Relaxed structures: P6/mmm BaAg5(11-21) on Pmn21 WTe2(001)

2 cells of BaAg5(11-21) on 5 of WTe2(001), with [2-1-1-3] along [110]; the film is strained by +3.9% and −2.9% in the plane and −0.2% along its normal. The learned potential PET-MAD placed the film on the substrate, for up to three pairs of terminations. DFT then relaxed up to 6 Å on each side of the interface, with the rest of the substrate held and the rest of the film rigid, and the same atoms of each slab alone.

The interface (50 Ag, 10 Ba, 40 Te and 20 W atoms), relaxed in r2SCAN+rVV10:
120
Lattice="3.4966 6.2794 0 -13.9865 6.2794 0 0 0 38.4" pbc="T T F"
Te -1.74 1.878 7.061
Te -12.23 8.157 7.061
Te -8.733 8.157 7.061
Te -5.237 8.157 7.061
Te -1.74 8.157 7.061
Te -10.486 4.989 7.668
Te -6.99 4.989 7.668
Te -3.493 4.989 7.668
Te 0.004 4.989 7.668
Te -10.486 11.268 7.668
W -3.49 2.506 9.036
W 0.007 2.506 9.036
W -10.483 8.785 9.036
W -6.987 8.785 9.036
W -3.49 8.785 9.036
W -12.24 6.552 9.248
W -8.743 6.552 9.248
W -5.247 6.552 9.248
W -1.75 6.552 9.248
W 1.747 6.552 9.248
Te -8.746 4.063 10.603
Te -5.249 4.063 10.603
Te -1.753 4.063 10.603
Te 1.744 4.063 10.603
Te -8.746 10.343 10.603
Te 0 0.895 11.225
Te -10.49 7.175 11.225
Te -6.993 7.175 11.225
Te -3.497 7.175 11.225
Te 0 7.175 11.225
Te -0.043 3.629 14.277
Te -3.461 3.681 14.278
Te -10.461 9.925 14.256
Te -7.017 9.88 14.291
Te -7.054 3.574 14.425
Te -12.203 6.832 14.818
Te -1.751 6.847 14.838
Te 1.73 6.745 14.946
Te -8.781 6.776 14.886
Te -5.322 6.728 15.011
W -12.231 9.331 16.199
W -1.766 2.974 16.29
W -5.116 3.052 16.28
W -8.75 9.273 16.276
W -0.198 5.258 16.431
W -5.423 9.243 16.358
W -10.312 11.556 16.401
W -10.535 5.227 16.484
W -7.227 5.22 16.527
W -3.404 5.268 16.479
Te 0.045 1.458 17.804
Te -10.536 7.73 17.764
Te -3.491 7.782 17.794
Te -7.117 7.679 17.909
Te -0.048 7.73 17.864
Te 1.742 4.769 18.255
Te -5.321 4.666 18.382
Te -1.735 4.543 18.496
Te -8.863 4.585 18.535
Te -8.759 10.914 18.479
Ag -2.713 2.646 20.784
Ag -7.256 7.621 20.803
Ba -10.842 9.277 20.824
Ag -5.514 3.089 20.91
Ag -9.707 6.166 20.925
Ba -3.535 6.175 20.869
Ag 1.871 6.201 20.921
Ag -0.335 4.488 21.014
Ag -12.561 6.165 20.955
Ag -4.978 9.202 20.959
Ag -0.227 1.933 22.128
Ag -7.215 5.119 22.145
Ag -5.845 7.28 23.208
Ag -1.865 4.047 23.302
Ag -4.737 4.133 23.324
Ag 1.098 4.089 23.32
Ag -11.733 7.258 23.322
Ag -8.78 7.271 23.294
Ag -3.505 8.795 23.297
Ba -7.102 10.385 23.316
Ag -10.557 11.908 23.29
Ba -0.095 7.254 23.415
Ag -3.461 6.235 24.525
Ag -10.45 9.37 24.527
Ag -2.172 8.369 25.744
Ag -9.165 11.509 25.744
Ba 0.145 2.081 25.752
Ag -3.345 3.649 25.753
Ba -6.848 5.221 25.752
Ag -1.025 5.212 25.766
Ag 1.9 5.219 25.755
Ag -10.339 6.789 25.753
Ag -8.018 8.352 25.766
Ag -5.093 8.358 25.755
Ag 0.249 7.353 26.984
Ag -6.745 10.493 26.984
Ag -4.824 3.237 28.167
Ag -1.912 3.171 28.17
Ag 0.424 4.786 28.176
Ag -8.905 6.31 28.17
Ag -11.818 6.377 28.167
Ba -3.077 6.376 28.169
Ag 2.677 6.411 28.208
Ag -6.57 7.925 28.176
Ba -10.07 9.516 28.169
Ag -4.316 9.551 28.208
Ag 0.491 2.233 29.45
Ag -6.502 5.373 29.45
Ag -1.079 4.434 30.537
Ag -8.072 7.573 30.537
Ag -2.802 9.07 30.55
Ag -9.795 12.21 30.55
Ag 1.891 4.312 30.596
Ag -4.03 4.407 30.593
Ag -11.024 7.547 30.593
Ag -5.103 7.451 30.596
Ba 0.695 7.519 30.857
Ba -6.298 10.658 30.857
Ag -2.589 6.533 31.485
Ag -9.582 9.673 31.485

The strained slab of P6/mmm BaAg5(11-21) alone (50 Ag and 10 Ba atoms), relaxed in r2SCAN+rVV10:
60
Lattice="3.4966 6.2794 0 -13.9865 6.2794 0 0 0 24" pbc="T T F"
Ba -3.721 6.068 6.588
Ba -10.72 9.209 6.588
Ag -2.646 2.745 6.717
Ag -9.643 5.888 6.721
Ag 1.912 6.127 6.796
Ag -5.082 9.264 6.799
Ag -5.493 2.913 6.896
Ag -0.345 4.507 6.857
Ag -12.49 6.052 6.896
Ag -7.341 7.648 6.858
Ag -0.195 1.92 7.965
Ag -7.189 5.06 7.964
Ag 1.167 4.011 9.157
Ag -1.839 4.059 9.186
Ag -4.767 4.163 9.232
Ag -8.831 7.197 9.187
Ag -5.822 7.151 9.153
Ba -0.087 7.206 9.202
Ag -11.76 7.3 9.232
Ag -3.553 8.765 9.188
Ba -7.082 10.343 9.202
Ag -10.549 11.904 9.188
Ag -3.394 6.227 10.391
Ag -10.389 9.366 10.392
Ba 0.164 2.074 11.637
Ag -3.325 3.642 11.639
Ba -6.829 5.213 11.637
Ag 1.92 5.211 11.64
Ag -10.319 6.781 11.639
Ag -5.073 8.351 11.64
Ag -2.152 8.362 11.63
Ag -9.146 11.501 11.63
Ag -1.005 5.205 11.652
Ag -7.998 8.344 11.652
Ag 0.268 7.346 12.869
Ag -6.725 10.486 12.869
Ag -4.805 3.23 14.053
Ag -1.892 3.164 14.056
Ag 0.443 4.779 14.062
Ag -8.885 6.303 14.056
Ag -11.798 6.37 14.053
Ba -3.057 6.369 14.055
Ag 2.697 6.404 14.094
Ag -6.55 7.918 14.062
Ba -10.05 9.508 14.055
Ag -4.296 9.544 14.094
Ag 0.511 2.226 15.336
Ag -6.482 5.365 15.336
Ag -1.059 4.426 16.423
Ag -8.052 7.566 16.423
Ag -2.782 9.063 16.436
Ag -9.775 12.202 16.436
Ag 1.911 4.305 16.482
Ag -4.011 4.4 16.479
Ag -5.083 7.444 16.482
Ag -11.004 7.539 16.479
Ba 0.715 7.511 16.742
Ba -6.278 10.651 16.742
Ag -2.569 6.526 17.371
Ag -9.562 9.666 17.371

The interface (50 Ag, 10 Ba, 40 Te and 20 W atoms), relaxed in r2SCAN+rVV10:
120
Lattice="3.4966 6.2794 0 -13.9865 6.2794 0 0 0 38.4" pbc="T T F"
Te -1.74 1.878 7.251
Te -12.23 8.157 7.251
Te -8.733 8.157 7.251
Te -5.237 8.157 7.251
Te -1.74 8.157 7.251
Te -10.486 4.989 7.858
Te -6.99 4.989 7.858
Te -3.493 4.989 7.858
Te 0.004 4.989 7.858
Te -10.486 11.268 7.858
W -3.49 2.506 9.226
W 0.007 2.506 9.226
W -10.483 8.785 9.226
W -6.987 8.785 9.226
W -3.49 8.785 9.226
W -12.24 6.552 9.437
W -8.743 6.552 9.437
W -5.247 6.552 9.437
W -1.75 6.552 9.437
W 1.747 6.552 9.437
Te -8.746 4.063 10.793
Te -5.249 4.063 10.793
Te -1.753 4.063 10.793
Te 1.744 4.063 10.793
Te -8.746 10.343 10.793
Te 0 0.895 11.414
Te -10.49 7.175 11.414
Te -6.993 7.175 11.414
Te -3.497 7.175 11.414
Te 0 7.175 11.414
Te -6.983 3.584 14.38
Te 0.071 3.571 14.371
Te -10.5 9.802 14.43
Te -3.514 3.533 14.451
Te -7.039 9.771 14.532
Te -12.253 6.694 15.039
Te -5.225 6.731 14.982
Te 1.813 6.745 14.954
Te -8.798 6.665 15.105
Te -1.777 6.663 15.064
W -1.641 2.97 16.338
W -5.325 2.901 16.406
W -12.23 9.193 16.418
W -5.131 9.203 16.393
W 0.154 5.184 16.538
W -8.878 9.156 16.47
W -3.655 5.149 16.602
W -6.921 5.171 16.581
W -10.53 11.425 16.615
W -10.658 5.13 16.654
Te 0.047 7.665 17.797
Te -0.016 1.361 17.929
Te -6.988 7.656 17.935
Te -3.542 7.633 18.011
Te -10.574 7.605 18.061
Te -8.764 4.539 18.489
Te -1.729 4.64 18.451
Te -5.257 4.467 18.627
Te 1.732 4.566 18.614
Te -8.854 10.764 18.633
Ag -3.527 1.744 20.508
Ag -10.381 5.037 20.868
Ba -0.321 2.768 21.1
Ba -7.108 5.998 21.111
Ag -2.612 8.861 21.222
Ag -10.724 7.651 21.292
Ag -1.519 5.922 21.378
Ag -3.788 4.243 21.535
Ag 1.469 5.909 21.452
Ag -13.001 5.974 21.468
Ag -8.357 9.096 21.46
Ag -5.461 9.072 21.465
Ag -3.934 6.886 22.599
Ag -10.902 10.098 22.585
Ag -12.246 7.95 23.71
Ag 0.633 4.726 23.818
Ag -5.256 4.833 23.838
Ag -2.28 4.76 23.836
Ag 2.945 6.372 23.81
Ag -9.315 7.886 23.793
Ag -6.349 7.883 23.833
Ag -3.985 9.485 23.789
Ba -0.598 7.891 23.859
Ba -7.624 11.039 23.978
Ag -0.655 2.625 25.048
Ag -7.676 5.77 25.04
Ag 1.548 6.759 26.249
Ag -5.445 9.899 26.249
Ag -6.021 3.63 26.26
Ag -3.096 3.637 26.272
Ag -0.775 5.2 26.258
Ag -13.014 6.77 26.26
Ag -10.089 6.776 26.272
Ba -4.266 6.768 26.257
Ag -7.769 8.339 26.258
Ba -11.259 9.907 26.257
Ag -0.854 7.778 27.499
Ag -7.847 10.918 27.499
Ag -2.231 5.697 28.641
Ag -9.224 8.837 28.641
Ba -1.04 2.474 28.672
Ag -4.528 4.054 28.693
Ba -8.033 5.613 28.672
Ag 0.689 5.615 28.709
Ag -11.522 7.193 28.693
Ag -3.299 8.714 28.714
Ag -6.304 8.754 28.709
Ag -10.292 11.853 28.714
Ag -4.652 6.623 29.928
Ag -11.645 9.762 29.928
Ag -2.959 4.464 31.014
Ag -9.952 7.604 31.014
Ag -0.122 4.301 31.143
Ag -6.047 4.55 31.073
Ag 2.192 6.085 31.052
Ag -7.115 7.441 31.143
Ag -13.04 7.69 31.073
Ag -4.802 9.224 31.052
Ba -1.19 7.626 31.279
Ba -8.183 10.766 31.279

The strained slab of P6/mmm BaAg5(11-21) alone (50 Ag and 10 Ba atoms), relaxed in r2SCAN+rVV10:
60
Lattice="3.4966 6.2794 0 -13.9865 6.2794 0 0 0 24" pbc="T T F"
Ag -3.535 1.818 6.608
Ag -10.527 4.959 6.609
Ba -0.191 2.813 7.156
Ba -7.184 5.953 7.159
Ag -6.062 2.743 7.488
Ag -13.055 5.883 7.488
Ag -1.449 5.952 7.509
Ag -8.443 9.094 7.509
Ag -3.73 4.341 7.576
Ag 1.492 6.014 7.58
Ag -10.723 7.481 7.576
Ag -5.502 9.154 7.581
Ag -3.924 6.934 8.669
Ag -10.917 10.074 8.67
Ag 0.635 4.721 9.905
Ag -2.272 4.819 9.948
Ag -5.276 4.855 9.873
Ag 2.976 6.359 9.927
Ag -6.357 7.863 9.907
Ag -12.272 7.996 9.871
Ag -9.265 7.96 9.948
Ba -0.504 7.962 9.873
Ag -4.017 9.5 9.927
Ba -7.497 11.103 9.873
Ag -0.68 2.636 11.137
Ag -7.673 5.777 11.136
Ag 1.546 6.772 12.342
Ag -5.447 9.912 12.342
Ag -6.023 3.643 12.353
Ag -3.098 3.65 12.365
Ag -0.777 5.213 12.351
Ag -13.016 6.783 12.353
Ag -10.091 6.789 12.365
Ba -4.268 6.781 12.35
Ag -7.771 8.353 12.351
Ba -11.261 9.92 12.35
Ag -0.856 7.791 13.592
Ag -7.849 10.931 13.592
Ag -2.233 5.71 14.734
Ag -9.226 8.85 14.734
Ba -1.042 2.487 14.765
Ag -4.53 4.066 14.787
Ba -8.035 5.626 14.765
Ag 0.687 5.628 14.802
Ag -11.524 7.206 14.787
Ag -3.301 8.727 14.808
Ag -6.306 8.767 14.802
Ag -10.294 11.866 14.808
Ag -4.654 6.636 16.022
Ag -11.647 9.775 16.022
Ag -2.961 4.477 17.107
Ag 2.189 6.098 17.145
Ag -9.954 7.617 17.107
Ag -4.804 9.237 17.145
Ag -0.124 4.314 17.236
Ag -6.049 4.563 17.166
Ag -7.117 7.454 17.236
Ag -13.042 7.703 17.166
Ba -1.192 7.639 17.372
Ba -8.185 10.779 17.372
